Relaxed crystal structures

AgSrF4 (I4/mcm), relaxed in PBE:
{"group": "I4/mcm", "cell": {"a": 5.869, "c": 11.256}, "sites": [["Sr", "4a", 0, 0, 0.25], ["Ag", "4d", 0, 0.5, 0], ["F", "16l", 0.1844, 0.6844, 0.1306]]}

MnF2 (I4/mcm), relaxed in PBE:
{"group": "I4/mcm", "cell": {"a": 5.246, "c": 10.519}, "sites": [["Mn", "4a", 0, 0, 0.25], ["Mn", "4d", 0, 0.5, 0], ["F", "16l", 0.2232, 0.7232, 0.1271]]}

KF2 (P4/mmm), relaxed in PBE:
{"group": "P4/mmm", "cell": {"a": 5.034, "c": 4.376}, "sites": [["K", "1a", 0, 0, 0], ["K", "1d", 0.5, 0.5, 0.5], ["F", "4i", 0, 0.5, 0.2318]]}

KF2 (P4/mmm), relaxed in PBE:
{"group": "P4/mmm", "cell": {"a": 4.984, "c": 4.811}, "sites": [["K", "1a", 0, 0, 0], ["K", "1d", 0.5, 0.5, 0.5], ["F", "4i", 0, 0.5, 0.2099]]}

TlSrF4 (P4/mmm), relaxed in PBE:
{"group": "P4/mmm", "cell": {"a": 4.179, "c": 5.771}, "sites": [["Tl", "1a", 0, 0, 0], ["Sr", "1d", 0.5, 0.5, 0.5], ["F", "4i", 0, 0.5, 0.2491]]}

KSnF4 (P4/mmm), relaxed in PBE:
{"group": "P4/mmm", "cell": {"a": 3.912, "c": 6.237}, "sites": [["K", "1a", 0, 0, 0], ["Sn", "1d", 0.5, 0.5, 0.5], ["F", "4i", 0, 0.5, 0.2998]]}

NaF2 (I4/mmm), relaxed in PBE:
{"group": "I4/mmm", "cell": {"a": 4.356, "c": 4.118}, "sites": [["Na", "2a", 0, 0, 0], ["F", "4d", 0, 0.5, 0.25]]}

CuMnF4 (I4/mcm), relaxed in PBE:
{"group": "I4/mcm", "cell": {"a": 5.225, "c": 10.25}, "sites": [["Mn", "4a", 0, 0, 0.25], ["Cu", "4d", 0, 0.5, 0], ["F", "16l", 0.186, 0.686, 0.1334]]}
